Relaxed structures: P21 HfZrO4(001) [ferroelectric hafnia (100)] on Cmc21 Si2N2O(110)

1 cell of HfZrO4(001) on 1 of Si2N2O(110), with [100] along [001]; the film is strained by +3.1% and −3.8% in the plane and +1.0% along its normal. The learned potential PET-MAD placed the film on the substrate, for up to three pairs of terminations. DFT then relaxed up to 6 Å on each side of the interface, with the rest of the substrate held and the rest of the film rigid, and the same atoms of each slab alone.

The strained slab of P21 HfZrO4(001) [ferroelectric hafnia (100)] alone (8 Hf, 32 O and 8 Zr atoms), relaxed in r2SCAN+rVV10:
48
Lattice="4.8488 0 0 0 5.2174 0 0 0 34.56" pbc="T T F"
O 2.488 3.607 6.925
O 0.038 0.819 7.136
Hf 3.622 2.255 7.827
Hf 1.291 4.786 8.065
O 0.227 3.186 8.725
O 2.571 0.966 8.963
O 2.564 3.554 9.524
O 0.301 0.442 9.889
Zr 1.324 2.205 10.459
Zr 3.609 4.781 10.81
O 4.554 2.949 11.368
O 2.286 0.907 11.808
O 2.265 3.505 12.125
O 4.561 0.318 12.605
Hf 3.583 2.186 13.114
Hf 1.363 4.794 13.485
O 0.388 2.921 13.993
O 2.686 0.903 14.517
O 2.683 3.514 14.706
O 0.412 0.296 15.247
Zr 1.356 2.203 15.766
Zr 3.593 4.811 16.131
O 4.538 2.908 16.651
O 2.266 0.908 17.191
O 2.264 3.515 17.38
O 4.562 0.318 17.903
Hf 3.584 2.186 18.413
Hf 1.364 4.794 18.783
O 0.389 2.921 19.291
O 2.688 0.903 19.815
O 2.683 3.514 20.004
O 0.413 0.296 20.545
Zr 1.357 2.203 21.064
Zr 3.594 4.811 21.429
O 4.539 2.908 21.949
O 2.282 0.904 22.432
O 2.28 3.521 22.769
O 4.591 0.384 23.181
Hf 3.6 2.162 23.728
Hf 1.324 4.799 24.1
O 0.243 3.095 24.675
O 2.579 0.934 25.013
O 2.544 3.556 25.559
O 0.258 0.542 25.82
Zr 1.286 2.165 26.498
Zr 3.622 4.837 26.708
O 0.033 3.406 27.459
O 2.5 0.974 27.639

The interface (8 Hf, 16 N, 40 O, 16 Si and 8 Zr atoms), relaxed in r2SCAN+rVV10:
88
Lattice="4.8488 0 0 0 5.2174 0 0 0 53.76" pbc="T T F"
N 0.728 2.259 7.334
Si 2.231 2.621 7.751
O 2.815 4.103 7.861
N 3.181 1.462 8.493
Si 0.028 1.683 8.734
Si 2.426 0.007 9.013
N 0.745 0.19 9.302
O 0.22 2.77 9.969
Si 4.846 4.314 10.419
N 3.168 4.71 10.478
N 0.747 4.506 11.958
Si 2.42 4.879 12.021
O 2.679 1.174 12.552
N 3.174 3.775 13.112
Si 4.848 4.005 13.428
Si 2.423 2.328 13.666
N 0.749 2.558 13.982
O 0.255 5.16 14.543
Si 4.848 1.455 15.078
N 3.174 1.84 15.143
N 0.749 1.605 16.62
Si 2.423 1.991 16.685
O 2.679 3.503 17.22
N 3.174 0.887 17.781
Si 4.848 1.118 18.097
Si 2.423 4.658 18.335
N 0.749 4.888 18.651
O 0.255 2.272 19.211
Si 4.847 3.784 19.744
N 3.173 4.172 19.811
N 0.75 3.923 21.287
Si 2.43 4.292 21.364
O 2.717 0.556 21.954
N 3.176 3.16 22.423
Si 4.848 3.361 22.732
Si 2.442 1.731 23.057
N 0.749 1.911 23.271
O 0.276 4.477 23.903
Si 4.785 0.795 24.29
N 3.208 1.329 24.524
O 2.695 3.816 25.755
O 0.427 0.92 25.868
Zr 3.547 2.223 26.501
Zr 1.411 4.685 26.944
O 0.314 3.032 27.42
O 2.673 0.904 27.85
O 2.61 3.493 28.329
O 0.337 0.375 28.68
Hf 1.321 2.154 29.217
Hf 3.603 4.782 29.607
O 4.593 2.957 30.123
O 2.278 0.912 30.584
O 2.292 3.513 30.886
O 4.545 0.291 31.372
Zr 3.601 2.198 31.892
Zr 1.364 4.806 32.257
O 0.419 2.903 32.776
O 2.691 0.903 33.317
O 2.693 3.51 33.505
O 0.395 0.313 34.029
Hf 1.373 2.181 34.538
Hf 3.593 4.789 34.909
O 4.568 2.916 35.417
O 2.269 0.898 35.941
O 2.273 3.509 36.13
O 4.544 0.291 36.67
Zr 3.6 2.198 37.19
Zr 1.363 4.806 37.555
O 0.418 2.903 38.074
O 2.69 0.903 38.615
O 2.692 3.51 38.804
O 0.394 0.313 39.327
Hf 1.372 2.181 39.836
Hf 3.591 4.789 40.207
O 4.567 2.916 40.715
O 2.281 0.889 41.193
O 2.295 3.507 41.515
O 4.568 0.341 41.955
Zr 3.619 2.163 42.514
Zr 1.334 4.802 42.861
O 0.294 3.06 43.448
O 2.563 0.945 43.795
O 2.575 3.561 44.363
O 0.234 0.568 44.602
Hf 1.297 2.163 45.262
Hf 3.635 4.838 45.501
O 0.045 3.415 46.211
O 2.493 0.976 46.401

The strained slab of P21 HfZrO4(001) [ferroelectric hafnia (100)] alone (8 Hf, 32 O and 8 Zr atoms), relaxed in r2SCAN+rVV10:
48
Lattice="4.8488 0 0 0 5.2174 0 0 0 34.56" pbc="T T F"
O 2.513 3.582 6.924
O 0.038 0.779 7.12
Zr 3.634 2.229 7.847
Zr 1.299 4.765 8.064
O 0.273 3.136 8.742
O 2.553 0.949 8.994
O 2.596 3.534 9.547
O 0.262 0.461 9.897
Hf 1.336 2.183 10.456
Hf 3.613 4.759 10.836
O 4.597 2.967 11.379
O 2.29 0.9 11.792
O 2.286 3.495 12.128
O 4.549 0.278 12.612
Zr 3.604 2.185 13.131
Zr 1.367 4.794 13.496
O 0.422 2.89 14.016
O 2.694 0.89 14.556
O 2.697 3.498 14.745
O 0.398 0.3 15.268
Hf 1.377 2.168 15.778
Hf 3.596 4.777 16.148
O 4.572 2.904 16.656
O 2.273 0.886 17.18
O 2.277 3.497 17.369
O 4.548 0.278 17.91
Zr 3.603 2.185 18.429
Zr 1.366 4.794 18.794
O 0.421 2.89 19.314
O 2.693 0.89 19.854
O 2.696 3.498 20.043
O 0.397 0.3 20.566
Hf 1.376 2.168 21.076
Hf 3.595 4.777 21.446
O 4.571 2.904 21.955
O 2.284 0.876 22.432
O 2.298 3.495 22.754
O 4.571 0.328 23.195
Zr 3.622 2.151 23.753
Zr 1.337 4.79 24.101
O 0.298 3.047 24.688
O 2.567 0.932 25.034
O 2.578 3.549 25.602
O 0.237 0.555 25.841
Hf 1.3 2.151 26.502
Hf 3.638 4.826 26.741
O 0.049 3.402 27.451
O 2.496 0.963 27.64
